Relaxed point defects in RuOsTe4 (P212121)

Each is one defect in a periodic cell, named by the atoms that it adds and removes. Nearby atoms may have rearranged, and its site needn't be the most stable one. Unless it was free, the lattice is the bulk crystal's, which may come from another functional.

One Ru vacancy (Os16Ru15Te64, charge +2), relaxed in r2SCAN+rVV10:
95
Lattice="0 13.0305 0 12.8431 6.5153 0 0 6.5153 -12.8925" pbc="T T T"
Te 2.348 8.532 -12.126
Te 7.277 11.816 -12.056
Te 2.36 15.044 -12.066
Te 8.776 15.074 -12.064
Te 7.272 18.34 -12.059
Te 8.761 21.583 -12.059
Te 0.833 11.806 -12.048
Te 0.925 18.291 -12.021
Os 3.202 10.887 -11.265
Os 9.652 10.917 -11.225
Ru 6.424 14.158 -11.238
Os 3.222 17.41 -11.247
Os 9.627 17.438 -11.24
Ru 6.411 20.681 -11.245
Ru 12.835 20.69 -11.241
Te 5.599 10.093 -10.512
Te 4.034 13.34 -10.511
Te 10.43 13.35 -10.517
Te 5.621 16.595 -10.509
Te 12.009 16.636 -10.468
Te 4.027 19.867 -10.536
Te 10.44 19.879 -10.506
Te 12.015 23.093 -10.489
Te 2.38 10.099 -8.856
Te 8.809 10.096 -8.827
Te 7.239 13.35 -8.838
Te 0.815 13.353 -8.84
Te 2.412 16.591 -8.834
Te 8.818 16.62 -8.838
Te 7.229 19.862 -8.842
Te 0.84 6.727 -8.688
Ru 0.006 4.39 -8.106
Os 3.178 7.623 -8.141
Ru 6.416 10.907 -8.11
Os 3.208 14.148 -8.111
Os 9.653 14.164 -8.119
Ru 6.422 17.421 -8.11
Ru 12.835 17.453 -8.096
Os 9.619 20.682 -8.102
Te 5.554 8.558 -7.297
Te 4.061 11.797 -7.284
Te 10.483 11.805 -7.284
Te 5.563 15.074 -7.299
Te 11.971 15.111 -7.292
Te 4.075 18.315 -7.292
Te 10.482 18.333 -7.274
Te 11.971 21.575 -7.284
Te 0.865 4.457 -5.595
Te 2.356 7.74 -5.586
Te 8.766 7.729 -5.594
Te 0.861 11.005 -5.593
Te 7.279 10.996 -5.618
Te 2.353 14.237 -5.603
Te 8.771 14.238 -5.605
Te 7.288 17.511 -5.618
Ru 3.208 5.384 -4.804
Os 6.407 8.644 -4.8
Ru 3.207 11.9 -4.782
Ru 9.633 11.904 -4.796
Os 6.423 15.158 -4.805
Os 12.833 15.167 -4.79
Ru 9.636 18.417 -4.775
Os 12.835 21.665 -4.799
Te 5.605 6.194 -4.069
Te 4.024 9.46 -4.062
Te 10.437 9.454 -4.065
Te 5.605 12.714 -4.072
Te 12.022 12.716 -4.07
Te 4.029 15.972 -4.079
Te 10.441 15.971 -4.055
Te 12.027 19.227 -4.026
Te 0.807 2.937 -2.396
Te 2.386 6.197 -2.399
Te 8.815 6.202 -2.391
Te 0.817 9.463 -2.377
Te 7.232 9.459 -2.398
Te 2.404 12.718 -2.379
Te 8.811 12.717 -2.398
Te 7.243 15.973 -2.399
Os 6.425 5.385 -1.664
Ru 3.207 8.642 -1.665
Ru 9.627 8.641 -1.672
Os 6.422 11.904 -1.666
Os 12.837 11.904 -1.666
Ru 3.219 15.159 -1.677
Ru 9.635 15.162 -1.651
Os 0.024 11.939 -1.553
Te 4.064 4.472 -0.866
Te 4.079 10.981 -0.859
Te 10.478 10.996 -0.854
Te 5.572 14.261 -0.855
Te 5.568 7.738 -0.845
Te 11.958 7.783 -0.834
Te 11.982 14.256 -0.84
Te 10.488 17.516 -0.835

One Ru vacancy (Os16Ru15Te64, charge -2), relaxed in r2SCAN+rVV10:
95
Lattice="0 13.0305 0 12.8431 6.5153 0 0 6.5153 -12.8925" pbc="T T T"
Te 2.327 8.539 -12.109
Te 2.346 15.058 -12.063
Te 7.271 18.331 -12.052
Te 8.777 21.585 -12.055
Te 0.832 11.794 -12.031
Te 7.277 11.823 -12.045
Te 8.804 15.049 -12.042
Te 0.893 18.375 -12.001
Os 3.227 10.897 -11.252
Os 9.613 10.909 -11.236
Ru -0.001 14.162 -11.235
Ru 6.419 14.161 -11.231
Os 3.227 17.38 -11.248
Os 9.626 17.441 -11.242
Ru 6.421 20.678 -11.242
Te 5.604 10.088 -10.511
Te 4.024 13.345 -10.513
Te 10.49 13.347 -10.497
Te 5.613 16.603 -10.501
Te 12.003 16.61 -10.479
Te 4.003 19.875 -10.532
Te 10.448 19.873 -10.509
Te 12.044 23.148 -10.518
Te 0.807 6.794 -8.86
Te 2.377 10.081 -8.852
Te 8.818 10.099 -8.835
Te 0.812 13.351 -8.838
Te 7.242 13.353 -8.843
Te 2.391 16.606 -8.837
Te 8.818 16.616 -8.836
Te 7.233 19.866 -8.845
Ru 0.004 4.384 -8.073
Os 3.204 7.643 -8.089
Ru 6.422 10.911 -8.109
Os 3.203 14.16 -8.106
Os 9.613 14.169 -8.1
Ru 6.426 17.427 -8.105
Ru 12.84 17.45 -8.099
Os 9.623 20.676 -8.106
Te 5.554 8.568 -7.305
Te 4.056 11.801 -7.293
Te 10.494 11.818 -7.284
Te 5.56 15.078 -7.303
Te 11.999 15.063 -7.312
Te 4.068 18.327 -7.289
Te 10.492 18.329 -7.278
Te 11.976 21.588 -7.298
Te 0.863 4.471 -5.61
Te 2.341 7.723 -5.606
Te 8.769 7.728 -5.603
Te 0.856 10.997 -5.605
Te 7.284 10.995 -5.619
Te 2.35 14.239 -5.604
Te 8.776 14.249 -5.6
Te 7.287 17.51 -5.615
Ru 3.21 5.383 -4.791
Os 6.411 8.644 -4.8
Ru 3.209 11.899 -4.785
Ru 9.634 11.903 -4.79
Os 6.419 15.159 -4.799
Os 12.837 15.164 -4.783
Ru 9.634 18.419 -4.783
Os 12.84 21.669 -4.801
Te 5.603 6.195 -4.064
Te 4.015 9.446 -4.064
Te 10.446 9.453 -4.068
Te 5.602 12.711 -4.068
Te 12.027 12.713 -4.061
Te 4.023 15.968 -4.073
Te 10.447 15.971 -4.054
Te 12.028 19.233 -4.036
Te 0.801 2.919 -2.388
Te 2.383 6.19 -2.392
Te 8.817 6.199 -2.39
Te 0.815 9.463 -2.374
Te 7.232 9.452 -2.393
Te 2.39 12.714 -2.381
Te 8.812 12.712 -2.391
Te 7.244 15.968 -2.392
Os 6.422 5.385 -1.659
Ru 3.206 8.63 -1.663
Ru 9.624 8.643 -1.691
Os 6.415 11.9 -1.665
Os 12.834 11.899 -1.657
Ru 3.236 15.158 -1.672
Ru 9.636 15.158 -1.657
Os 0.003 11.916 -1.631
Te 4.067 4.465 -0.852
Te 4.064 10.971 -0.851
Te 5.565 7.736 -0.834
Te 11.972 7.78 -0.806
Te 10.483 10.976 -0.85
Te 5.569 14.254 -0.84
Te 11.988 14.251 -0.832
Te 10.496 17.508 -0.833

One Ru vacancy (Os16Ru15Te64, charge +1, atomic moments summing to 0.8 μB), relaxed in r2SCAN+rVV10:
95
Lattice="0 13.0305 0 12.8431 6.5153 0 0 6.5153 -12.8925" pbc="T T T"
Te 2.341 8.538 -12.117
Te 7.283 11.819 -12.054
Te 2.361 15.045 -12.065
Te 8.784 15.076 -12.058
Te 7.271 18.337 -12.057
Te 8.763 21.588 -12.056
Te 0.833 11.8 -12.042
Te 0.915 18.309 -12.018
Os 3.211 10.89 -11.26
Os 9.655 10.921 -11.229
Ru 6.431 14.158 -11.235
Os 3.228 17.393 -11.247
Os 9.625 17.445 -11.242
Ru 6.412 20.681 -11.244
Ru 12.841 20.683 -11.237
Te 5.602 10.093 -10.513
Te 4.036 13.341 -10.514
Te 10.445 13.354 -10.495
Te 5.621 16.595 -10.508
Te 12.003 16.63 -10.474
Te 4.017 19.868 -10.541
Te 10.443 19.882 -10.506
Te 12.032 23.101 -10.504
Te 2.374 10.094 -8.858
Te 8.814 10.1 -8.831
Te 0.816 13.354 -8.839
Te 7.241 13.351 -8.836
Te 2.407 16.593 -8.835
Te 8.818 16.624 -8.838
Te 7.228 19.865 -8.843
Te 0.813 6.743 -8.726
Ru 0.009 4.391 -8.097
Os 3.175 7.623 -8.142
Ru 6.417 10.908 -8.111
Os 3.207 14.15 -8.11
Os 9.646 14.169 -8.11
Ru 6.422 17.423 -8.111
Ru 12.834 17.456 -8.098
Os 9.618 20.685 -8.102
Te 5.549 8.56 -7.3
Te 4.057 11.795 -7.288
Te 10.486 11.807 -7.278
Te 5.562 15.075 -7.3
Te 11.969 15.111 -7.291
Te 4.071 18.317 -7.297
Te 10.483 18.336 -7.274
Te 11.973 21.581 -7.287
Te 0.865 4.459 -5.597
Te 2.349 7.733 -5.595
Te 8.765 7.729 -5.595
Te 0.859 11.003 -5.599
Te 7.279 10.995 -5.618
Te 2.353 14.236 -5.604
Te 8.768 14.237 -5.599
Te 7.286 17.512 -5.618
Ru 3.209 5.383 -4.804
Os 6.406 8.644 -4.802
Ru 3.208 11.897 -4.784
Ru 9.632 11.902 -4.79
Os 6.421 15.158 -4.804
Os 12.832 15.164 -4.79
Ru 9.634 18.417 -4.777
Os 12.837 21.664 -4.796
Te 5.604 6.194 -4.068
Te 4.019 9.454 -4.065
Te 10.441 9.451 -4.061
Te 5.603 12.712 -4.071
Te 12.023 12.715 -4.066
Te 4.025 15.97 -4.076
Te 10.442 15.97 -4.053
Te 12.027 19.226 -4.031
Te 0.808 2.932 -2.389
Te 2.388 6.194 -2.399
Te 8.814 6.203 -2.39
Te 0.817 9.462 -2.376
Te 7.233 9.457 -2.396
Te 2.4 12.717 -2.382
Te 8.81 12.715 -2.394
Te 7.244 15.972 -2.398
Os 6.425 5.385 -1.663
Ru 3.208 8.636 -1.667
Ru 9.63 8.642 -1.671
Os 6.419 11.903 -1.666
Os 12.839 11.902 -1.663
Ru 3.223 15.159 -1.675
Ru 9.636 15.162 -1.65
Os 0.017 11.928 -1.591
Te 4.066 4.471 -0.862
Te 4.073 10.977 -0.857
Te 10.481 10.993 -0.852
Te 5.571 14.261 -0.853
Te 5.57 7.737 -0.841
Te 11.967 7.773 -0.818
Te 11.986 14.253 -0.836
Te 10.493 17.516 -0.841

One Ru vacancy (Os16Ru15Te64, charge -1, atomic moments summing to 0.8 μB), loosely relaxed in r2SCAN+rVV10:
95
Lattice="0 13.0305 0 12.8431 6.5153 0 0 6.5153 -12.8925" pbc="T T T"
Te 2.327 8.547 -12.112
Te 2.353 15.052 -12.072
Te 7.275 18.331 -12.055
Te 8.78 21.588 -12.055
Te 0.83 11.793 -12.037
Te 7.278 11.822 -12.048
Te 8.806 15.054 -12.039
Te 0.893 18.366 -11.985
Os 3.225 10.901 -11.259
Os 3.224 17.379 -11.257
Os 9.627 10.918 -11.233
Ru 0.003 14.163 -11.238
Ru 6.425 14.16 -11.231
Os 9.629 17.441 -11.239
Ru 6.428 20.679 -11.242
Te 4.012 19.874 -10.553
Te 5.601 10.087 -10.515
Te 4.024 13.346 -10.514
Te 10.49 13.345 -10.472
Te 5.611 16.601 -10.51
Te 12.004 16.606 -10.483
Te 10.452 19.874 -10.511
Te 12.038 23.123 -10.516
Te 2.376 10.095 -8.86
Te 0.802 6.767 -8.804
Te 8.819 10.104 -8.832
Te 0.807 13.353 -8.84
Te 7.237 13.354 -8.837
Te 2.398 16.602 -8.843
Te 8.82 16.622 -8.833
Te 7.229 19.866 -8.841
Ru 0.003 4.39 -8.088
Os 3.189 7.637 -8.132
Ru 6.418 10.908 -8.112
Os 3.197 14.158 -8.108
Os 9.619 14.17 -8.097
Ru 6.422 17.424 -8.114
Ru 12.832 17.452 -8.103
Os 9.622 20.683 -8.109
Te 5.548 8.564 -7.298
Te 4.057 11.802 -7.288
Te 10.489 11.814 -7.271
Te 5.553 15.079 -7.301
Te 11.969 15.091 -7.301
Te 4.07 18.326 -7.299
Te 10.489 18.338 -7.274
Te 11.973 21.589 -7.29
Te 0.857 4.465 -5.605
Te 2.352 7.727 -5.61
Te 8.774 7.727 -5.602
Te 0.854 11 -5.608
Te 7.276 10.994 -5.618
Te 2.35 14.238 -5.602
Te 8.776 14.245 -5.592
Te 7.283 17.512 -5.622
Ru 3.205 5.378 -4.801
Os -0.001 8.643 -4.791
Os 6.416 8.637 -4.798
Ru 3.206 11.897 -4.782
Ru 9.626 11.898 -4.783
Os 6.422 15.159 -4.802
Ru 9.632 18.413 -4.779
Os 12.837 21.666 -4.792
Te 5.598 6.19 -4.068
Te 10.443 9.45 -4.059
Te 4.024 9.45 -4.07
Te 5.599 12.713 -4.067
Te 12.019 12.714 -4.065
Te 4.026 15.966 -4.075
Te 10.455 15.968 -4.053
Te 12.025 19.228 -4.031
Te 0.807 2.922 -2.381
Te 2.387 6.186 -2.397
Te 8.818 6.201 -2.389
Te 0.815 9.468 -2.374
Te 7.239 9.453 -2.391
Te 2.391 12.719 -2.379
Te 8.81 12.715 -2.386
Te 7.243 15.973 -2.393
Os 6.425 5.389 -1.662
Ru 3.207 8.629 -1.675
Ru 9.632 8.639 -1.677
Os 6.415 11.899 -1.666
Os 12.835 11.9 -1.663
Ru 3.238 15.161 -1.672
Ru 9.638 15.163 -1.656
Os 0.007 11.921 -1.622
Te 4.073 4.467 -0.856
Te 4.065 10.969 -0.858
Te 5.568 7.739 -0.837
Te 11.978 7.775 -0.792
Te 10.483 10.98 -0.848
Te 5.574 14.256 -0.843
Te 11.988 14.252 -0.835
Te 10.499 17.513 -0.835

One Os vacancy (Os15Ru16Te64, charge +2), relaxed in r2SCAN+rVV10:
95
Lattice="0 13.0305 0 12.8431 6.5153 0 0 6.5153 -12.8925" pbc="T T T"
Te 2.348 8.54 -12.079
Te 2.362 15.054 -12.057
Te 8.761 15.074 -12.054
Te 0.891 18.288 -12.055
Te 0.86 11.816 -12.044
Te 7.268 11.811 -12.031
Te 7.274 18.337 -12.042
Te 8.774 21.579 -12.048
Ru 12.815 14.125 -11.346
Os 3.211 10.897 -11.248
Os 9.628 10.903 -11.228
Ru 0.006 14.159 -11.227
Ru 6.42 14.158 -11.23
Os 3.219 17.416 -11.23
Os 9.638 17.421 -11.237
Ru 6.417 20.68 -11.233
Te 5.601 10.086 -10.495
Te 4.03 13.349 -10.501
Te 10.434 13.351 -10.518
Te 5.616 16.601 -10.501
Te 12.022 16.594 -10.524
Te 4.025 19.865 -10.515
Te 10.452 19.871 -10.5
Te 12.036 23.124 -10.503
Te 0.816 6.836 -8.877
Te 2.395 10.094 -8.841
Te 8.809 10.095 -8.817
Te 0.823 13.346 -8.829
Te 7.238 13.349 -8.83
Te 2.402 16.61 -8.829
Te 8.814 16.607 -8.836
Te 7.239 19.869 -8.835
Ru 0.001 4.407 -8.112
Os 3.206 7.645 -8.123
Ru 0.004 10.903 -8.109
Ru 6.416 10.91 -8.095
Os 3.211 14.158 -8.099
Os 9.632 14.165 -8.112
Ru 6.43 17.424 -8.103
Os 9.631 20.681 -8.092
Te 5.557 8.562 -7.294
Te 4.07 11.812 -7.277
Te 10.485 11.817 -7.282
Te 5.568 15.08 -7.294
Te 11.982 15.073 -7.319
Te 4.075 18.324 -7.293
Te 10.483 18.318 -7.296
Te 11.978 21.624 -7.326
Te 0.872 4.496 -5.631
Te 2.36 7.715 -5.617
Te 8.766 7.736 -5.592
Te 0.874 10.961 -5.618
Te 7.28 11 -5.611
Te 2.36 14.246 -5.602
Te 8.779 14.253 -5.6
Te 7.288 17.511 -5.614
Ru 3.222 5.379 -4.794
Os 0.004 8.616 -4.809
Os 6.417 8.645 -4.791
Ru 3.187 11.895 -4.772
Ru 9.633 11.912 -4.781
Os 6.422 15.157 -4.789
Ru 9.66 18.438 -4.752
Os 12.832 21.674 -4.805
Te 12 19.333 -4.229
Te 5.616 6.196 -4.058
Te 4.022 9.439 -4.059
Te 10.429 9.473 -4.065
Te 5.6 12.712 -4.061
Te 12.03 12.704 -4.061
Te 4.029 15.966 -4.067
Te 10.462 15.961 -4.04
Te 0.824 2.957 -2.408
Te 2.398 6.186 -2.397
Te 8.814 6.197 -2.361
Te 0.839 9.418 -2.43
Te 7.225 9.462 -2.387
Te 2.406 12.71 -2.375
Te 8.806 12.724 -2.387
Te 7.247 15.965 -2.382
Os 0.009 5.37 -1.651
Ru 3.219 8.615 -1.662
Ru 9.628 8.65 -1.655
Os 6.418 11.905 -1.657
Ru 3.195 15.138 -1.677
Os 6.433 5.38 -1.649
Ru 9.644 15.167 -1.634
Te 4.074 4.468 -0.854
Te 11.912 7.765 -0.877
Te 5.571 7.732 -0.828
Te 4.064 10.976 -0.849
Te 10.483 11.003 -0.845
Te 5.565 14.255 -0.832
Te 12.012 14.265 -0.838
Te 10.503 17.527 -0.782

One Os vacancy (Os15Ru16Te64, charge -2), relaxed in r2SCAN+rVV10:
95
Lattice="0 13.0305 0 12.8431 6.5153 0 0 6.5153 -12.8925" pbc="T T T"
Te 2.339 8.545 -12.081
Te 0.854 11.821 -12.054
Te 2.357 15.073 -12.063
Te 8.773 15.08 -12.061
Te 0.875 18.292 -12.085
Te 7.278 18.335 -12.052
Te 8.77 21.586 -12.06
Te 7.27 11.816 -12.044
Ru 12.836 14.148 -11.269
Os 3.208 10.898 -11.245
Os 9.609 10.899 -11.226
Ru 0.008 14.164 -11.238
Ru 6.427 14.161 -11.229
Os 3.222 17.413 -11.212
Os 9.64 17.427 -11.239
Ru 6.419 20.677 -11.236
Te 5.599 10.089 -10.504
Te 4.027 13.351 -10.511
Te 10.449 13.352 -10.517
Te 5.614 16.604 -10.506
Te 12.029 16.595 -10.522
Te 4.022 19.867 -10.513
Te 10.456 19.875 -10.51
Te 12.041 23.142 -10.509
Te 0.816 6.829 -8.871
Te 2.391 10.094 -8.841
Te 8.816 10.096 -8.821
Te 0.818 13.349 -8.841
Te 7.243 13.35 -8.833
Te 2.395 16.61 -8.827
Te 8.824 16.619 -8.832
Te 7.242 19.866 -8.837
Ru -0.001 4.398 -8.105
Os 3.209 7.643 -8.113
Ru 0.002 10.904 -8.117
Ru 6.419 10.907 -8.102
Os 3.21 14.16 -8.105
Os 9.633 14.165 -8.108
Ru 6.426 17.422 -8.104
Os 9.634 20.679 -8.104
Te 5.559 8.564 -7.296
Te 4.065 11.803 -7.286
Te 10.492 11.813 -7.28
Te 5.562 15.078 -7.293
Te 11.99 15.078 -7.307
Te 4.072 18.323 -7.283
Te 10.5 18.329 -7.277
Te 11.984 21.606 -7.308
Te 0.871 4.488 -5.616
Te 2.349 7.722 -5.611
Te 8.776 7.724 -5.596
Te 0.846 11.008 -5.598
Te 7.284 10.996 -5.609
Te 2.349 14.237 -5.603
Te 8.783 14.25 -5.592
Te 7.289 17.504 -5.609
Ru 3.218 5.388 -4.789
Os 6.414 8.638 -4.797
Ru 3.226 11.894 -4.793
Ru 9.638 11.901 -4.788
Os 12.842 15.13 -4.804
Os 6.415 15.154 -4.791
Ru 9.634 18.417 -4.807
Os 12.838 21.686 -4.832
Te 5.612 6.194 -4.056
Te 4.021 9.446 -4.061
Te 10.45 9.461 -4.061
Te 5.596 12.708 -4.056
Te 12.03 12.708 -4.064
Te 4.022 15.966 -4.06
Te 10.462 15.982 -4.045
Te 12.033 19.275 -4.047
Te 0.796 2.908 -2.384
Te 2.391 6.191 -2.393
Te 8.839 6.188 -2.369
Te 0.849 9.445 -2.422
Te 7.23 9.454 -2.393
Te 2.346 12.721 -2.407
Te 8.814 12.719 -2.388
Te 7.242 15.97 -2.384
Os -0.001 5.382 -1.66
Os 6.423 5.382 -1.651
Ru 3.22 8.614 -1.661
Ru 9.615 8.68 -1.654
Os 6.421 11.9 -1.662
Ru 3.231 15.148 -1.669
Ru 9.62 15.163 -1.646
Te 4.062 4.466 -0.859
Te 11.938 7.696 -0.892
Te 4.034 11.001 -0.869
Te 10.492 10.992 -0.85
Te 12.013 14.277 -0.857
Te 5.571 7.738 -0.832
Te 5.564 14.248 -0.841
Te 10.518 17.518 -0.797

One Os vacancy (Os15Ru16Te64, charge +1, atomic moments summing to 0.8 μB), relaxed in r2SCAN+rVV10:
95
Lattice="0 13.0305 0 12.8431 6.5153 0 0 6.5153 -12.8925" pbc="T T T"
Te 2.345 8.54 -12.073
Te 2.361 15.058 -12.059
Te 8.767 15.077 -12.056
Te 0.881 18.298 -12.072
Te 8.773 21.58 -12.051
Te 0.856 11.82 -12.05
Te 7.272 11.811 -12.032
Te 7.272 18.335 -12.044
Ru 12.823 14.136 -11.31
Os 3.209 10.898 -11.249
Os 9.625 10.899 -11.225
Ru 0.004 14.163 -11.233
Ru 6.424 14.159 -11.229
Os 3.217 17.417 -11.232
Os 9.638 17.424 -11.234
Ru 6.418 20.679 -11.233
Te 5.6 10.087 -10.499
Te 4.031 13.351 -10.505
Te 10.439 13.351 -10.517
Te 5.611 16.601 -10.502
Te 12.026 16.598 -10.523
Te 4.026 19.865 -10.514
Te 10.452 19.872 -10.501
Te 12.037 23.129 -10.507
Te 0.816 6.838 -8.875
Te 2.395 10.095 -8.842
Te 8.811 10.094 -8.818
Te 0.82 13.349 -8.836
Te 7.24 13.35 -8.831
Te 2.4 16.612 -8.835
Te 8.818 16.611 -8.832
Te 7.24 19.868 -8.835
Ru 0.002 4.407 -8.112
Os 3.207 7.645 -8.119
Ru 0.006 10.906 -8.109
Ru 6.416 10.909 -8.098
Os 3.209 14.16 -8.103
Os 9.632 14.167 -8.11
Ru 6.431 17.423 -8.102
Os 9.633 20.68 -8.092
Te 5.559 8.561 -7.295
Te 4.072 11.812 -7.284
Te 10.487 11.818 -7.283
Te 5.566 15.08 -7.295
Te 11.985 15.074 -7.314
Te 4.076 18.323 -7.293
Te 10.49 18.321 -7.287
Te 11.979 21.622 -7.322
Te 0.872 4.495 -5.627
Te 2.359 7.713 -5.615
Te 8.772 7.734 -5.589
Te 0.878 10.962 -5.617
Te 7.28 10.997 -5.612
Te 2.358 14.245 -5.605
Te 8.781 14.254 -5.598
Te 7.293 17.51 -5.612
Ru 3.223 5.377 -4.795
Os 0.003 8.611 -4.807
Os 6.416 8.64 -4.793
Ru 3.194 11.891 -4.782
Ru 9.632 11.91 -4.785
Os 6.42 15.156 -4.79
Ru 9.665 18.438 -4.75
Os 12.831 21.677 -4.812
Te 12.029 19.321 -4.185
Te 5.617 6.193 -4.055
Te 4.022 9.438 -4.058
Te 10.433 9.473 -4.064
Te 5.598 12.71 -4.063
Te 12.024 12.704 -4.064
Te 4.027 15.965 -4.064
Te 10.465 15.966 -4.038
Te 0.809 2.952 -2.396
Te 2.398 6.182 -2.395
Te 8.823 6.197 -2.358
Te 0.848 9.421 -2.426
Te 7.221 9.459 -2.389
Te 2.386 12.705 -2.399
Te 8.805 12.723 -2.387
Te 7.241 15.962 -2.382
Os 0.003 5.377 -1.659
Ru 3.222 8.608 -1.661
Ru 9.618 8.668 -1.654
Os 6.412 11.903 -1.659
Ru 3.192 15.135 -1.675
Os 6.433 5.378 -1.648
Ru 9.632 15.166 -1.638
Te 4.074 4.462 -0.855
Te 11.917 7.761 -0.873
Te 4.055 10.975 -0.855
Te 5.573 7.731 -0.828
Te 10.482 11.004 -0.845
Te 5.557 14.251 -0.833
Te 12.01 14.271 -0.846
Te 10.503 17.519 -0.791

One Os vacancy (Os15Ru16Te64, charge -1, atomic moments summing to 0.8 μB), loosely relaxed in r2SCAN+rVV10:
95
Lattice="0 13.0305 0 12.8431 6.5153 0 0 6.5153 -12.8925" pbc="T T T"
Te 2.339 8.539 -12.08
Te 0.858 11.819 -12.05
Te 2.359 15.073 -12.065
Te 8.77 15.081 -12.057
Te 0.867 18.293 -12.1
Te 8.771 21.584 -12.055
Te 7.265 11.814 -12.043
Te 7.275 18.334 -12.049
Ru 12.832 14.14 -11.278
Os 3.208 10.892 -11.242
Os 9.606 10.899 -11.225
Ru 0.01 14.163 -11.234
Ru 6.423 14.162 -11.232
Os 3.215 17.422 -11.225
Os 9.638 17.427 -11.227
Ru 6.422 20.676 -11.236
Te 5.602 10.086 -10.502
Te 4.026 13.349 -10.515
Te 10.447 13.35 -10.519
Te 5.606 16.604 -10.508
Te 12.028 16.592 -10.525
Te 4.028 19.868 -10.516
Te 10.456 19.876 -10.504
Te 12.033 23.135 -10.518
Te 0.817 6.835 -8.874
Te 2.385 10.098 -8.838
Te 8.816 10.098 -8.818
Te 7.239 13.35 -8.836
Te 0.822 13.351 -8.836
Te 2.401 16.613 -8.837
Te 8.819 16.613 -8.827
Te 7.241 19.871 -8.833
Ru 0.002 4.4 -8.118
Os 3.211 7.648 -8.12
Ru 6.419 10.907 -8.099
Os 3.214 14.162 -8.11
Os 9.63 14.162 -8.11
Ru 6.426 17.427 -8.107
Ru 12.839 17.427 -8.11
Os 9.634 20.681 -8.096
Te 5.56 8.564 -7.288
Te 4.068 11.806 -7.291
Te 10.495 11.814 -7.28
Te 5.566 15.081 -7.294
Te 11.985 15.078 -7.309
Te 4.071 18.326 -7.287
Te 10.489 18.325 -7.27
Te 11.983 21.614 -7.313
Te 0.868 4.491 -5.627
Te 2.36 7.714 -5.616
Te 8.781 7.726 -5.585
Te 0.872 10.984 -5.607
Te 7.288 10.996 -5.609
Te 2.358 14.239 -5.611
Te 8.788 14.253 -5.593
Te 7.293 17.509 -5.614
Ru 3.217 5.378 -4.791
Os 0.009 8.611 -4.808
Os 6.423 8.637 -4.788
Ru 3.219 11.889 -4.796
Ru 9.642 11.905 -4.785
Os 6.421 15.157 -4.789
Ru 9.65 18.423 -4.761
Os 12.84 21.679 -4.82
Te 5.611 6.194 -4.06
Te 4.026 9.441 -4.062
Te 10.447 9.468 -4.054
Te 5.598 12.708 -4.061
Te 12.033 12.707 -4.06
Te 4.024 15.963 -4.062
Te 12.037 19.308 -4.1
Te 10.474 15.97 -4.035
Te 0.802 2.933 -2.386
Te 2.389 6.189 -2.394
Te 0.843 9.443 -2.422
Te 7.23 9.457 -2.383
Te 2.347 12.72 -2.429
Te 8.816 12.717 -2.382
Te 7.239 15.971 -2.379
Te 8.83 6.181 -2.344
Os 6.413 5.384 -1.652
Ru 3.214 8.613 -1.666
Os 6.417 11.903 -1.662
Os 12.84 11.897 -1.655
Ru 3.217 15.142 -1.674
Ru 9.618 8.675 -1.648
Ru 9.617 15.162 -1.641
Te 4.056 4.462 -0.856
Te 11.936 7.705 -0.906
Te 4.034 10.995 -0.873
Te 5.564 7.741 -0.832
Te 10.488 10.991 -0.84
Te 5.557 14.248 -0.838
Te 12.01 14.278 -0.849
Te 10.523 17.506 -0.792

One Te vacancy (Os16Ru16Te63, charge +2), relaxed in r2SCAN+rVV10:
95
Lattice="0 13.0305 0 12.8431 6.5153 0 0 6.5153 -12.8925" pbc="T T T"
Te 0.876 11.756 -12.066
Te 7.301 11.813 -12.059
Te 2.343 15.071 -12.067
Te 8.774 15.074 -12.064
Te 8.771 21.579 -12.056
Te 7.27 18.332 -12.046
Te 0.851 18.359 -12.041
Os 3.276 10.976 -11.263
Os 9.658 10.904 -11.246
Ru -0.001 14.146 -11.237
Ru 6.418 14.146 -11.24
Ru 12.764 14.14 -11.154
Os 9.626 17.427 -11.238
Os 3.233 17.463 -11.247
Ru 6.361 20.669 -11.221
Te 5.626 10.117 -10.497
Te 4.031 13.345 -10.514
Te 10.435 13.345 -10.493
Te 5.62 16.584 -10.504
Te 11.999 16.595 -10.486
Te 4.052 19.812 -10.481
Te 10.448 19.865 -10.503
Te 12.044 23.107 -10.504
Te 2.373 10.113 -8.893
Te 0.77 6.804 -8.81
Te 8.825 10.098 -8.832
Te 0.808 13.343 -8.837
Te 7.237 13.346 -8.83
Te 2.39 16.603 -8.835
Te 8.813 16.609 -8.826
Te 7.244 19.857 -8.824
Os 3.185 7.649 -8.21
Ru 0 4.374 -8.098
Ru 6.426 10.91 -8.103
Os 3.207 14.144 -8.112
Os 9.634 14.158 -8.103
Ru 6.417 17.419 -8.098
Ru 12.837 17.42 -8.112
Os 9.625 20.674 -8.105
Te 5.557 8.566 -7.31
Te 4.068 11.793 -7.284
Te 10.488 11.8 -7.275
Te 5.559 15.071 -7.286
Te 11.976 15.084 -7.283
Te 4.065 18.321 -7.284
Te 10.488 18.323 -7.28
Te 11.983 21.581 -7.288
Te 0.858 4.474 -5.605
Te 2.353 7.728 -5.622
Te 8.773 7.726 -5.594
Te 0.858 10.996 -5.614
Te 7.287 10.992 -5.611
Te 2.347 14.236 -5.596
Te 8.769 14.239 -5.596
Te 7.287 17.506 -5.606
Ru 3.213 5.39 -4.794
Os 6.412 8.642 -4.798
Ru 3.216 11.893 -4.795
Ru 9.634 11.899 -4.783
Os 6.408 15.16 -4.771
Os 12.837 15.157 -4.797
Ru 9.638 18.411 -4.784
Os 12.84 21.667 -4.785
Te 5.611 6.198 -4.067
Te 4.023 9.453 -4.065
Te 10.449 9.452 -4.053
Te 5.608 12.702 -4.062
Te 12.028 12.713 -4.061
Te 4.029 15.995 -4.051
Te 10.446 15.969 -4.054
Te 12.03 19.225 -4.053
Te 0.834 2.951 -2.388
Te 2.387 6.212 -2.392
Te 8.825 6.202 -2.391
Te 0.817 9.457 -2.393
Te 7.251 9.45 -2.394
Te 2.401 12.726 -2.392
Te 8.816 12.711 -2.39
Te 7.252 15.975 -2.379
Os 0.004 5.388 -1.66
Os 6.43 5.385 -1.66
Ru 3.209 8.647 -1.659
Ru 9.645 8.64 -1.656
Os 0.011 11.908 -1.652
Os 6.429 11.897 -1.655
Ru 3.241 15.184 -1.717
Ru 9.634 15.156 -1.658
Te 4.08 4.48 -0.852
Te 4.079 10.99 -0.859
Te 5.557 14.252 -0.859
Te 10.502 17.502 -0.858
Te 5.576 7.741 -0.848
Te 12.027 7.756 -0.803
Te 10.488 10.99 -0.85
Te 11.992 14.252 -0.838
